Relaxed structures: P-3m1 MgCl2(0001) on R-3m GeSb2Te4(0001)

4 cells of MgCl2(0001) on 3 of GeSb2Te4(0001), with [2-1-10] along [10-10]; the film is strained by +2.1% and +2.1% in the plane and −1.2% along its normal. The learned potential PET-MAD placed the film on the substrate, for up to three pairs of terminations. DFT then relaxed up to 6 Å on each side of the interface, with the rest of the substrate held and the rest of the film rigid, and the same atoms of each slab alone.

The interface (32 Cl, 6 Ge, 16 Mg, 12 Sb and 24 Te atoms), relaxed in r2SCAN+rVV10:
90
Lattice="0 7.3783 0 -6.3898 -3.6891 0 0 0 61.44" pbc="T T F"
Te -6.388 -1.229 6.739
Te -2.128 -1.229 6.739
Te -4.258 2.46 6.739
Sb -6.384 1.232 8.439
Sb -2.124 1.232 8.439
Sb -4.254 4.921 8.439
Te -6.388 -3.687 10.449
Te -4.258 0.002 10.449
Te -2.129 3.691 10.449
Ge -2.13 -1.23 12.105
Ge -4.26 2.459 12.105
Ge 0 2.459 12.105
Te -4.26 -2.459 13.794
Te -2.13 1.23 13.794
Te 0 4.919 13.794
Sb -4.26 0 15.803
Sb 0 0 15.803
Sb -2.13 3.689 15.803
Te -2.13 -1.23 17.503
Te -4.26 2.459 17.503
Te 0 2.459 17.503
Te -4.26 -2.459 20.458
Te -2.13 1.23 20.458
Te 0 4.919 20.458
Sb -4.26 0 22.158
Sb 0 0 22.158
Sb -2.13 3.689 22.158
Te -2.13 -1.23 24.166
Te -4.26 2.459 24.166
Te 0 2.459 24.166
Ge -4.26 -2.459 25.855
Ge -2.13 1.23 25.855
Ge 0 4.919 25.855
Te -4.261 -0.007 27.524
Te -0.007 0.005 27.527
Te -2.124 3.696 27.524
Sb -2.13 -1.227 29.529
Sb -4.26 2.459 29.523
Sb -0.003 2.459 29.529
Te -6.373 1.244 31.216
Te -2.145 1.24 31.223
Te -4.264 4.897 31.212
Cl -0.865 0.42 34.748
Cl -4.077 2.277 34.734
Cl -4.067 -1.392 34.763
Cl -0.893 4.109 34.758
Mg -5.141 0.437 36.091
Mg -1.946 2.269 36.085
Mg -5.134 4.122 36.086
Mg -1.941 5.965 36.099
Cl -6.204 -1.415 37.433
Cl -3.005 0.438 37.437
Cl -6.199 2.274 37.437
Cl -3.013 4.118 37.436
Cl -4.073 -1.418 40.504
Cl -0.878 0.427 40.504
Cl -4.073 2.271 40.504
Cl -0.878 4.116 40.504
Mg -5.137 0.426 41.843
Mg -1.942 2.271 41.843
Mg -5.137 4.115 41.843
Mg -1.942 5.96 41.843
Cl -6.203 -1.418 43.18
Cl -3.008 0.426 43.18
Cl -6.203 2.271 43.18
Cl -3.008 4.115 43.18
Cl -4.073 -1.418 46.279
Cl -0.878 0.427 46.279
Cl -4.073 2.271 46.279
Cl -0.878 4.116 46.279
Mg -5.137 0.426 47.618
Mg -1.942 2.271 47.618
Mg -5.137 4.115 47.618
Mg -1.942 5.96 47.618
Cl -6.203 -1.418 48.955
Cl -3.008 0.426 48.955
Cl -6.203 2.271 48.955
Cl -3.008 4.115 48.955
Cl -4.078 -1.419 52.04
Cl -0.883 0.425 52.04
Cl -4.078 2.27 52.04
Cl -0.883 4.114 52.04
Mg -5.145 0.424 53.377
Mg -1.95 2.269 53.377
Mg -5.145 4.114 53.377
Mg -1.95 5.958 53.377
Cl -6.207 -1.419 54.726
Cl -3.012 0.425 54.726
Cl -6.207 2.27 54.726
Cl -3.012 4.114 54.726

The strained slab of P-3m1 MgCl2(0001) alone (32 Cl and 16 Mg atoms), relaxed in r2SCAN+rVV10:
48
Lattice="0 7.3783 0 -6.3898 -3.6891 0 0 0 33.6" pbc="T T F"
Cl -4.073 -1.417 6.809
Cl -0.878 0.427 6.809
Cl -4.073 2.272 6.809
Cl -0.878 4.117 6.809
Mg -5.139 0.43 8.158
Mg -1.944 2.274 8.158
Mg -5.139 4.119 8.158
Mg -1.944 5.963 8.158
Cl -6.203 -1.417 9.495
Cl -3.008 0.428 9.495
Cl -6.203 2.272 9.495
Cl -3.008 4.117 9.495
Cl -4.071 -1.42 12.57
Cl -0.876 0.425 12.57
Cl -4.071 2.269 12.57
Cl -0.876 4.114 12.57
Mg -5.136 0.424 13.908
Mg -1.941 2.269 13.908
Mg -5.136 4.113 13.908
Mg -1.941 5.958 13.908
Cl -6.201 -1.42 15.245
Cl -3.006 0.424 15.245
Cl -6.201 2.269 15.245
Cl -3.006 4.113 15.245
Cl -4.071 -1.42 18.344
Cl -0.876 0.425 18.344
Cl -4.071 2.269 18.344
Cl -0.876 4.114 18.344
Mg -5.136 0.424 19.683
Mg -1.941 2.269 19.683
Mg -5.136 4.113 19.683
Mg -1.941 5.958 19.683
Cl -6.201 -1.42 21.02
Cl -3.006 0.424 21.02
Cl -6.201 2.269 21.02
Cl -3.006 4.113 21.02
Cl -4.077 -1.421 24.105
Cl -0.882 0.423 24.105
Cl -4.077 2.268 24.105
Cl -0.882 4.112 24.105
Mg -5.143 0.422 25.442
Mg -1.948 2.267 25.442
Mg -5.143 4.112 25.442
Mg -1.948 5.956 25.442
Cl -6.206 -1.421 26.791
Cl -3.011 0.423 26.791
Cl -6.206 2.268 26.791
Cl -3.011 4.112 26.791
